Relaxed structures from a DFT study of O on Te's site at the coherent twin boundary on (111) in ZnTe (F-43m)

They can include metastable forms and reference structures, such as a clean host or a free molecule. Learned potentials proposed many of the starting structures, and made any amorphous part.

A guest at one site (OTe119Zn120), relaxed in r2SCAN:
240
Lattice="12.9704 -7.4884 0 0 14.9769 0 0 0 35.3345" pbc="T T T"
Zn 10.828 -3.756 0.039
Zn 6.493 -3.747 0.001
Zn 0.006 0.001 0.021
Zn 4.322 0.001 0.021
Zn 8.653 -0.006 0.001
Zn 2.164 3.739 0.021
Zn 6.47 3.733 0.039
Zn 10.805 3.741 0.001
Zn 0.004 7.493 0.001
Zn 4.324 7.493 0.001
Zn 8.645 7.483 0.001
Zn 2.164 11.251 0.039
Te 6.498 -3.75 2.648
Te 8.659 -0.008 2.648
Te 10.8 3.738 2.648
Te 0.004 7.499 2.648
Te 4.324 7.499 2.648
Te 8.64 7.48 2.648
Te 10.849 -3.767 2.699
Te 0.003 -0.001 2.677
Te 4.325 -0.001 2.677
Te 2.164 3.741 2.677
Te 6.45 3.721 2.699
Te 2.164 11.275 2.699
Zn 6.497 -1.255 3.529
Zn 10.823 -1.254 3.538
Zn 8.639 2.487 3.538
Zn 6.476 6.234 3.538
Zn 10.801 6.233 3.529
Zn 2.164 6.25 3.529
Zn 0.001 9.996 3.537
Zn 4.328 9.996 3.538
Zn 8.659 9.976 3.537
Zn 2.164 -1.197 3.625
Zn 0.048 2.468 3.625
Zn 4.28 2.468 3.625
Te 6.497 -1.255 6.168
Te 10.828 -1.254 6.184
Te 8.637 2.482 6.184
Te 12.968 2.511 6.184
Te 2.164 6.249 6.168
Te 6.471 6.235 6.184
Te 10.802 6.234 6.168
Te 4.331 10 6.184
Te 8.661 9.97 6.184
Te 2.164 -1.158 6.308
Te 0.082 2.449 6.308
Te 4.246 2.449 6.308
Zn 8.659 -2.503 7.049
Zn 8.64 4.985 7.049
Zn 2.164 8.746 7.049
Zn 4.329 -2.482 7.072
Zn 6.475 1.236 7.072
Zn 10.811 1.247 7.068
Zn 0.018 4.985 7.072
Zn 4.311 4.985 7.072
Zn 6.488 8.735 7.068
Zn 10.824 8.725 7.072
Zn 0 12.496 7.072
Zn 2.164 1.246 7.612
Te 10.957 -6.249 9.715
Te 8.667 -2.508 9.704
Te 4.258 -2.368 9.715
O 2.164 1.246 9.706
Te 6.341 1.24 9.715
Te 10.811 1.247 9.721
Te 0.081 4.868 9.715
Te 4.247 4.867 9.715
Te 8.631 4.98 9.704
Te 6.488 8.735 9.721
Te 2.164 8.756 9.705
Te 0.07 12.61 9.715
Zn 2.164 -0.73 10.398
Zn 0.452 2.235 10.397
Zn 3.876 2.235 10.398
Zn 8.723 -5.017 10.575
Zn 6.496 -1.255 10.576
Zn 10.868 -1.301 10.575
Zn 8.576 2.471 10.575
Zn 2.164 6.249 10.576
Zn 6.43 6.187 10.575
Zn 10.802 6.234 10.576
Zn 0.018 10.059 10.575
Zn 4.31 10.058 10.575
Te 2.164 -1.164 13.091
Te 0.076 2.452 13.091
Te 4.252 2.452 13.091
Te 10.832 -1.256 13.217
Te 6.486 -1.248 13.226
Te 8.633 2.48 13.217
Te 12.968 2.517 13.217
Te 2.164 6.238 13.226
Te 6.466 6.233 13.217
Te 10.812 6.24 13.226
Te 4.33 10.005 13.217
Te 8.665 9.969 13.217
Zn 10.867 -3.778 14.021
Zn 6.431 3.71 14.021
Zn 2.164 11.297 14.021
Zn 6.504 -3.741 14.1
Zn 0.02 0.009 14.094
Zn 4.307 0.009 14.095
Zn 8.653 -0.019 14.1
Zn 2.164 3.722 14.095
Zn 10.793 3.748 14.1
Zn 0.015 7.5 14.101
Zn 4.312 7.5 14.1
Zn 8.644 7.47 14.1
Te 10.837 -3.761 16.693
Te 6.495 -3.748 16.748
Te 0.005 0.001 16.738
Te 4.322 0.001 16.739
Te 8.655 -0.007 16.748
Te 2.163 3.74 16.738
Te 6.46 3.728 16.693
Te 10.802 3.741 16.748
Te 0.004 7.496 16.748
Te 4.323 7.496 16.748
Te 8.642 7.482 16.748
Te 2.163 11.263 16.693
Zn 10.811 -6.243 17.621
Zn 4.326 -2.496 17.621
Zn 8.674 -2.512 17.609
Zn 2.163 1.247 17.632
Zn 6.486 1.246 17.621
Zn 10.81 1.247 17.637
Zn 0.003 4.991 17.621
Zn 4.323 4.991 17.621
Zn 8.623 4.977 17.609
Zn 6.487 8.736 17.638
Zn 2.163 8.765 17.609
Zn 0.001 12.481 17.621
Te 10.81 -6.241 20.273
Te 4.324 -2.497 20.273
Te 8.658 -2.503 20.266
Te 2.163 1.247 20.282
Te 6.486 1.247 20.273
Te 10.81 1.247 20.287
Te 0.001 4.991 20.273
Te 4.325 4.991 20.273
Te 8.638 4.986 20.266
Te 2.163 8.747 20.266
Te 6.487 8.736 20.287
Te 0.002 12.48 20.273
Zn 8.651 -4.994 21.168
Zn 6.493 -1.253 21.154
Zn 10.812 -1.251 21.168
Zn 2.163 -1.25 21.167
Zn 0.001 2.496 21.166
Zn 4.325 2.496 21.166
Zn 8.646 2.495 21.168
Zn 2.163 6.247 21.154
Zn 6.485 6.237 21.168
Zn 10.804 6.236 21.153
Zn 0.002 9.986 21.168
Zn 4.324 9.986 21.168
Te 8.649 -4.994 23.819
Te 6.489 -1.25 23.809
Te 2.163 -1.249 23.818
Te 10.811 -1.25 23.819
Te 0.001 2.495 23.818
Te 4.325 2.495 23.818
Te 8.647 2.495 23.819
Te 2.163 6.242 23.809
Te 6.486 6.239 23.819
Te 10.808 6.238 23.809
Te 0.002 9.985 23.819
Te 4.325 9.985 23.819
Zn 6.487 -3.744 24.711
Zn 10.811 -3.746 24.712
Zn 4.327 -0.003 24.71
Zn 8.647 -0.002 24.711
Zn 2.163 3.746 24.71
Zn 6.486 3.743 24.713
Zn 10.809 3.745 24.711
Zn 0.003 7.488 24.711
Zn 4.323 7.487 24.711
Zn 8.649 7.486 24.711
Zn 12.969 7.486 24.71
Zn 2.163 11.233 24.713
Te 6.488 -3.745 27.373
Te 10.811 -3.746 27.373
Te 4.327 -0.002 27.373
Te 8.648 -0.002 27.373
Te 2.163 3.746 27.373
Te 6.486 3.742 27.373
Te 10.809 3.744 27.373
Te 0.003 7.488 27.373
Te 4.324 7.488 27.373
Te 8.649 7.486 27.373
Te 2.163 11.233 27.373
Te 0 14.975 27.373
Zn 8.65 -4.994 28.265
Zn 2.164 -1.248 28.266
Zn 6.488 -1.25 28.272
Zn 10.812 -1.25 28.265
Zn 0.003 2.494 28.266
Zn 4.324 2.495 28.266
Zn 8.647 2.494 28.265
Zn 2.163 6.241 28.272
Zn 6.486 6.239 28.265
Zn 10.809 6.238 28.272
Zn 0.002 9.985 28.265
Zn 4.325 9.985 28.265
Te 8.652 -4.995 30.915
Te 6.491 -1.252 30.924
Te 10.813 -1.251 30.915
Te 2.164 -1.248 30.917
Te 0.003 2.494 30.917
Te 4.324 2.494 30.917
Te 8.646 2.493 30.915
Te 2.163 6.244 30.924
Te 6.484 6.237 30.915
Te 10.806 6.237 30.924
Te 0.002 9.987 30.915
Te 4.325 9.987 30.915
Zn 10.813 -6.242 31.809
Zn 4.325 -2.495 31.809
Zn 8.656 -2.502 31.811
Zn 2.164 1.247 31.806
Zn 6.485 1.246 31.809
Zn 10.811 1.247 31.797
Zn 0.003 4.989 31.809
Zn 4.324 4.99 31.809
Zn 8.642 4.987 31.811
Zn 2.164 8.744 31.811
Zn 6.487 8.735 31.797
Zn 0.002 12.482 31.809
Te 10.811 1.247 34.445
Te 6.487 8.735 34.445
Te 4.327 -2.494 34.463
Te 8.666 -2.507 34.464
Te 2.164 1.247 34.459
Te 6.485 1.244 34.463
Te 0.006 4.99 34.463
Te 4.322 4.99 34.463
Te 8.632 4.981 34.464
Te 10.813 8.732 34.463
Te 2.164 8.754 34.464
Te 0.001 12.483 34.463

A guest at one site (OTe119Zn120), relaxed in r2SCAN:
240
Lattice="12.9704 -7.4884 0 0 14.9769 0 0 0 35.3345" pbc="T T T"
Zn 10.811 -3.751 0.005
Zn 6.491 -3.739 0.005
Zn 10.807 3.737 0.005
Zn 0.007 7.49 0.005
Zn 8.64 7.49 0.005
Zn 2.157 11.238 0.005
Te 4.323 -0.047 2.617
Te 8.652 -0.003 2.631
Te 2.121 3.768 2.617
Te 6.526 3.768 2.617
Te 4.324 7.494 2.631
Te 12.965 7.486 2.631
Te 10.817 -3.753 2.654
Te 6.489 -3.733 2.654
Te 10.8 3.735 2.654
Te 0.012 7.486 2.654
Te 8.635 7.486 2.654
Te 2.158 11.244 2.654
Zn 4.323 2.496 2.999
Zn 8.647 -4.992 3.547
Zn 10.812 -1.25 3.524
Zn 10.805 6.238 3.524
Zn 0 9.985 3.547
Zn 4.324 9.989 3.524
Zn 12.96 -5.018 3.567
Zn 6.513 -1.244 3.567
Zn 8.658 2.47 3.567
Zn 2.179 6.263 3.568
Zn 6.468 6.263 3.568
Zn 2.134 13.733 3.567
Te 8.647 -4.992 6.186
Te 10.791 -1.237 6.16
Te 2.238 -1.087 6.189
Te 6.409 -1.088 6.189
Te 0.178 2.482 6.189
Te 8.469 2.482 6.189
Te 2.263 6.094 6.189
Te 6.384 6.094 6.189
Te 10.827 6.251 6.161
Te 0 9.985 6.186
Te 4.323 9.964 6.161
O 4.324 2.496 6.658
Zn 10.896 -6.211 7.035
Zn 4.323 -2.495 7.009
Zn 8.579 -2.435 7.035
Zn 10.722 1.277 7.035
Zn 2.664 1.537 7.027
Zn 5.983 1.537 7.027
Zn 4.324 4.413 7.027
Zn 0.002 4.992 7.009
Zn 8.646 4.992 7.009
Zn 2.18 8.647 7.035
Zn 6.467 8.647 7.035
Zn 0.068 12.542 7.036
Te 10.828 -6.228 9.691
Te 8.627 -2.485 9.691
Te 12.958 -2.489 9.678
Te 2.213 1.278 9.681
Te 6.434 1.278 9.681
Te 10.789 1.26 9.691
Te 4.323 4.933 9.681
Te 8.659 5 9.678
Te 2.161 8.714 9.691
Te 6.486 8.714 9.691
Te 0.02 12.492 9.691
Te 4.323 12.466 9.678
Zn 8.647 -4.992 10.562
Zn 2.185 -1.225 10.561
Zn 6.462 -1.225 10.561
Zn 10.798 -1.242 10.569
Zn 0.031 2.505 10.561
Zn 8.615 2.505 10.561
Zn 2.17 6.209 10.561
Zn 6.476 6.209 10.561
Zn 10.819 6.246 10.57
Zn 0 9.985 10.562
Zn 4.323 9.972 10.57
Zn 4.323 2.496 10.692
Te 8.647 -4.992 13.212
Te 2.167 -1.242 13.215
Te 6.481 -1.242 13.215
Te 10.806 -1.246 13.218
Te 0.007 2.498 13.215
Te 8.64 2.498 13.215
Te 2.164 6.234 13.215
Te 6.483 6.234 13.215
Te 10.812 6.242 13.218
Te 0 9.985 13.213
Te 4.324 9.981 13.218
Te 4.324 2.496 13.307
Zn 6.485 -3.741 14.094
Zn 10.812 -3.746 14.094
Zn 0.004 0.003 14.101
Zn 4.324 -0.013 14.13
Zn 8.643 0.003 14.101
Zn 10.806 3.743 14.094
Zn 2.15 3.751 14.13
Zn 6.497 3.751 14.13
Zn 0.003 7.487 14.094
Zn 4.324 7.484 14.101
Zn 8.644 7.487 14.094
Zn 2.162 11.236 14.094
Te 6.485 -3.745 16.748
Te 10.808 -3.743 16.748
Te 10.809 3.745 16.748
Te 0 7.489 16.748
Te 8.648 7.489 16.748
Te 2.162 11.232 16.748
Te 0.001 0.001 16.752
Te 4.324 -0.007 16.775
Te 8.646 0.001 16.752
Te 2.156 3.748 16.775
Te 6.491 3.748 16.775
Te 4.324 7.487 16.752
Zn 10.809 -6.239 17.633
Zn 8.646 -2.497 17.633
Zn 12.963 -2.492 17.644
Zn 2.16 1.247 17.644
Zn 6.487 1.247 17.644
Zn 10.809 1.249 17.633
Zn 4.324 4.995 17.645
Zn 8.655 4.997 17.644
Zn 2.161 8.736 17.633
Zn 6.486 8.736 17.633
Zn 0.001 12.48 17.633
Zn 4.324 12.472 17.644
Te 10.809 -6.239 20.285
Te 8.647 -2.496 20.285
Te 12.967 -2.494 20.293
Te 2.161 1.248 20.294
Te 6.486 1.248 20.294
Te 10.809 1.249 20.285
Te 4.324 4.994 20.294
Te 8.651 4.995 20.293
Te 2.161 8.737 20.285
Te 6.486 8.736 20.285
Te 0.001 12.481 20.285
Te 4.324 12.477 20.293
Zn 8.647 -4.992 21.168
Zn 12.969 -4.991 21.172
Zn 6.486 -1.25 21.172
Zn 10.805 -1.246 21.172
Zn 4.324 2.496 21.174
Zn 8.649 2.497 21.172
Zn 2.16 6.242 21.172
Zn 6.487 6.242 21.172
Zn 10.813 6.243 21.172
Zn 0 9.985 21.168
Zn 4.324 9.981 21.172
Zn 2.162 13.727 21.172
Te 8.647 -4.992 23.819
Te 2.162 -1.249 23.822
Te 6.486 -1.249 23.822
Te 10.807 -1.247 23.822
Te -0.001 2.497 23.822
Te 4.324 2.496 23.824
Te 8.648 2.497 23.822
Te 2.161 6.241 23.822
Te 6.486 6.241 23.822
Te 10.811 6.242 23.822
Te 0 9.985 23.819
Te 4.324 9.983 23.822
Zn 6.485 -3.745 24.709
Zn 10.808 -3.743 24.709
Zn 0.001 0.001 24.71
Zn 4.324 -0.001 24.709
Zn 8.646 0.001 24.71
Zn 2.161 3.745 24.709
Zn 6.486 3.745 24.709
Zn 10.81 3.745 24.709
Zn -0.001 7.489 24.709
Zn 4.324 7.487 24.71
Zn 8.648 7.489 24.709
Zn 2.162 11.232 24.709
Te 6.485 -3.745 27.369
Te 10.808 -3.743 27.369
Te 0.001 0.001 27.37
Te 4.324 -0.001 27.37
Te 8.646 0.001 27.37
Te 2.161 3.745 27.37
Te 6.487 3.745 27.37
Te 10.81 3.745 27.369
Te -0.001 7.489 27.369
Te 4.324 7.487 27.37
Te 8.648 7.489 27.369
Te 2.162 11.232 27.369
Zn 8.647 -4.992 28.257
Zn 2.162 -1.25 28.257
Zn 6.486 -1.25 28.257
Zn 10.808 -1.247 28.256
Zn -0.001 2.497 28.256
Zn 4.324 2.496 28.252
Zn 8.649 2.497 28.256
Zn 2.161 6.241 28.256
Zn 6.487 6.241 28.256
Zn 10.81 6.241 28.256
Zn 0 9.985 28.257
Zn 4.324 9.983 28.256
Te 8.647 -4.992 30.906
Te 12.967 -4.992 30.905
Te 6.486 -1.251 30.905
Te 10.806 -1.247 30.905
Te 4.324 2.496 30.9
Te 8.65 2.496 30.905
Te 2.16 6.243 30.905
Te 6.487 6.243 30.905
Te 10.811 6.242 30.905
Te 0 9.985 30.906
Te 4.324 9.981 30.905
Te 2.161 13.726 30.906
Zn 10.806 -6.24 31.793
Zn 8.648 -2.498 31.793
Zn 12.968 -2.495 31.784
Zn 2.161 1.248 31.778
Zn 6.486 1.248 31.778
Zn 10.811 1.248 31.793
Zn 4.324 4.993 31.778
Zn 8.65 4.994 31.784
Zn 2.161 8.739 31.793
Zn 6.487 8.739 31.793
Zn -0.001 12.479 31.793
Zn 4.324 12.477 31.784
Te 8.651 -2.5 34.444
Te 12.961 -2.491 34.435
Te 2.159 1.246 34.429
Te 6.488 1.246 34.429
Te 10.814 1.246 34.444
Te 4.323 4.996 34.429
Te 8.657 4.998 34.435
Te 12.966 4.989 34.444
Te 2.161 8.742 34.444
Te 6.486 8.742 34.444
Te 10.803 8.734 34.444
Te 4.323 12.469 34.435
Zn 4.324 -0.011 35.286
Zn 8.651 -0.002 35.32
Zn 2.152 3.75 35.286
Zn 6.495 3.75 35.286
Zn 4.324 7.493 35.32
Zn 12.967 7.486 35.32

A guest at one site (OTe119Zn120), relaxed in r2SCAN:
240
Lattice="12.9704 -7.4884 0 0 14.9769 0 0 0 35.3345" pbc="T T T"
Zn 6.503 -3.723 -0.002
Zn 8.669 0.009 0.005
Zn 6.487 3.745 0.037
Zn 0.028 7.494 -0.002
Zn 4.342 7.504 0.005
Zn 4.346 0.067 0.103
Zn 2.231 3.731 0.103
Te 6.505 -3.72 2.645
Te 10.844 -3.732 2.643
Te 0.019 0.011 2.627
Te 8.656 0.014 2.646
Te 10.849 3.756 2.631
Te 0.031 7.494 2.645
Te 4.339 7.489 2.646
Te 8.678 7.518 2.631
Te 2.19 11.258 2.643
Te 6.495 3.75 2.691
Te 4.354 0.144 2.78
Te 2.302 3.698 2.78
Zn 8.669 -4.968 3.521
Zn 2.203 -1.206 3.478
Zn 6.475 -1.232 3.537
Zn 10.823 -1.227 3.505
Zn 0.057 2.511 3.478
Zn 8.684 2.529 3.506
Zn 2.17 6.223 3.537
Zn 6.532 6.257 3.506
Zn 10.827 6.251 3.507
Zn 0.032 9.992 3.521
Zn 4.348 9.987 3.505
Zn 4.486 2.59 4.071
O 4.753 2.744 5.995
Te 12.921 -4.969 6.143
Te 8.606 2.51 6.139
Te 6.476 6.198 6.139
Te 2.157 13.675 6.143
Te 8.59 -4.954 6.168
Te 10.803 -1.259 6.153
Te 6.416 -1.078 6.171
Te 2.274 6.096 6.171
Te 10.828 6.251 6.153
Te 0.005 9.916 6.168
Te 4.311 9.985 6.153
Zn 6.137 1.619 6.776
Zn 4.471 4.506 6.776
Zn 8.578 -2.413 7.035
Zn 10.757 1.232 7.037
Zn 12.952 4.927 7.045
Zn 0.024 5.025 7.05
Zn 8.662 5.001 6.999
Zn 2.199 8.636 7.035
Zn 6.446 8.7 7.037
Zn 10.743 8.754 7.045
Zn 4.364 -2.491 7.05
Zn 1.706 0.985 7.235
Te 6.406 1.283 9.525
Te 4.314 4.906 9.525
Te 8.605 -2.492 9.691
Te 12.943 -2.507 9.7
Te 10.765 1.237 9.692
Te 8.635 4.985 9.665
Te 12.945 4.965 9.7
Te 2.145 8.698 9.691
Te 6.453 8.705 9.692
Te 10.772 8.729 9.7
Te 4.3 12.463 9.7
Te 2.139 1.235 9.763
Zn 6.445 -1.194 10.521
Zn 8.567 2.481 10.517
Zn 2.188 6.178 10.521
Zn 6.432 6.178 10.517
Zn 12.919 -4.994 10.602
Zn 10.774 -1.256 10.58
Zn 4.36 2.517 10.601
Zn 12.944 2.459 10.576
Zn 10.781 6.225 10.582
Zn 4.299 9.959 10.58
Zn 8.601 9.98 10.576
Zn 2.135 13.685 10.602
Te 12.94 -5.005 13.242
Te 10.784 -1.262 13.225
Te 6.461 -1.237 13.184
Te 4.294 2.479 13.231
Te 8.606 2.479 13.181
Te 12.946 2.474 13.221
Te 2.16 6.214 13.184
Te 6.45 6.213 13.181
Te 10.782 6.225 13.225
Te 4.299 9.971 13.225
Te 8.615 9.975 13.221
Te 2.135 13.708 13.242
Zn 10.774 -3.755 14.116
Zn 4.305 -0.018 14.11
Zn 8.62 -0.004 14.098
Zn 12.965 -0.029 14.088
Zn 2.137 3.738 14.11
Zn 6.463 3.732 14.102
Zn 10.771 3.718 14.087
Zn 4.307 7.467 14.098
Zn 8.605 7.468 14.087
Zn 12.941 7.471 14.118
Zn 2.135 11.208 14.116
Zn 6.457 11.242 14.088
Te 8.628 -0.008 16.748
Te 12.959 -0.017 16.743
Te 10.785 3.729 16.742
Te 4.307 7.476 16.748
Te 8.622 7.476 16.742
Te 6.465 11.231 16.743
Te 10.787 -3.754 16.763
Te 4.306 -0.011 16.758
Te 2.144 3.734 16.758
Te 6.468 3.734 16.752
Te 12.949 7.476 16.764
Te 2.142 11.218 16.763
Zn 8.625 -2.502 17.642
Zn 12.952 -2.507 17.645
Zn 2.144 1.238 17.644
Zn 6.469 1.239 17.642
Zn 10.796 1.234 17.632
Zn 4.308 4.983 17.642
Zn 8.629 4.982 17.639
Zn 12.946 4.976 17.641
Zn 2.146 8.72 17.642
Zn 6.467 8.732 17.632
Zn 10.782 8.724 17.641
Zn 4.305 12.47 17.645
Te 8.633 -2.501 20.292
Te 12.959 -2.503 20.295
Te 2.15 1.241 20.293
Te 6.474 1.242 20.292
Te 10.799 1.24 20.285
Te 4.313 4.986 20.292
Te 8.636 4.986 20.29
Te 12.956 4.983 20.291
Te 2.151 8.727 20.292
Te 6.474 8.732 20.285
Te 10.794 8.729 20.291
Te 4.312 12.474 20.295
Zn 12.957 -5 21.179
Zn 6.474 -1.253 21.182
Zn 10.797 -1.253 21.179
Zn 4.313 2.49 21.18
Zn 8.638 2.489 21.177
Zn 12.96 2.488 21.179
Zn 2.152 6.233 21.182
Zn 6.475 6.237 21.177
Zn 10.797 6.234 21.18
Zn 4.313 9.977 21.179
Zn 8.634 9.98 21.179
Zn 2.149 13.722 21.179
Te 12.966 -4.995 23.829
Te 6.482 -1.249 23.831
Te 10.804 -1.25 23.829
Te 4.32 2.494 23.829
Te 8.643 2.492 23.828
Te 12.967 2.493 23.829
Te 2.159 6.238 23.831
Te 6.48 6.239 23.828
Te 10.804 6.238 23.83
Te 4.319 9.982 23.829
Te 8.642 9.983 23.829
Te 2.157 13.727 23.829
Zn 10.806 -3.746 24.722
Zn 4.32 -0.002 24.722
Zn 8.645 -0.002 24.727
Zn 12.967 -0.003 24.722
Zn 2.158 3.742 24.722
Zn 6.483 3.743 24.72
Zn 10.805 3.741 24.72
Zn 4.32 7.488 24.727
Zn 8.642 7.486 24.72
Zn 12.967 7.486 24.725
Zn 2.159 11.231 24.722
Zn 6.481 11.232 24.722
Te 6.489 -3.739 27.381
Te 10.815 -3.743 27.382
Te 0.004 0.002 27.385
Te 4.329 0.004 27.381
Te 8.656 0 27.388
Te 2.168 3.747 27.381
Te 6.49 3.747 27.381
Te 10.811 3.745 27.379
Te 0.006 7.489 27.381
Te 4.327 7.497 27.388
Te 8.649 7.49 27.38
Te 2.166 11.238 27.382
Zn 8.651 -4.989 28.268
Zn 2.169 -1.242 28.276
Zn 6.49 -1.244 28.276
Zn 10.821 -1.25 28.282
Zn 0.008 2.5 28.276
Zn 4.329 2.5 28.273
Zn 8.651 2.498 28.276
Zn 2.168 6.243 28.276
Zn 6.488 6.243 28.276
Zn 10.81 6.241 28.271
Zn 0.005 9.987 28.268
Zn 4.328 9.996 28.282
Te 8.658 -4.985 30.913
Te 10.837 -1.251 30.932
Te 2.177 -1.235 30.925
Te 6.5 -1.239 30.925
Te 0.019 2.503 30.925
Te 4.338 2.505 30.922
Te 8.657 2.5 30.924
Te 2.177 6.249 30.925
Te 6.494 6.248 30.924
Te 10.813 6.243 30.918
Te 0.012 9.991 30.913
Te 4.335 10.011 30.932
Zn 10.822 -6.234 31.793
Zn 4.338 -2.468 31.839
Zn 8.665 -2.489 31.802
Zn 2.182 1.26 31.819
Zn 6.495 1.255 31.816
Zn 10.823 1.251 31.802
Zn 0.032 4.991 31.839
Zn 4.334 4.998 31.816
Zn 8.653 4.996 31.816
Zn 2.177 8.749 31.802
Zn 6.495 8.748 31.802
Zn 0.012 12.489 31.793
Te 10.827 -6.228 34.438
Te 8.673 -2.486 34.449
Te 10.833 1.251 34.449
Te 2.183 8.754 34.449
Te 6.5 8.756 34.449
Te 0.02 12.491 34.438
Te 4.344 -2.437 34.497
Te 2.189 1.264 34.475
Te 6.503 1.26 34.468
Te 0.061 4.981 34.497
Te 4.343 5.002 34.468
Te 8.652 4.996 34.467
Zn 10.837 -3.733 35.329
Zn 0.018 0.01 35.316
Zn 10.831 3.753 35.32
Zn 8.665 7.504 35.32
Zn 2.186 11.252 35.329
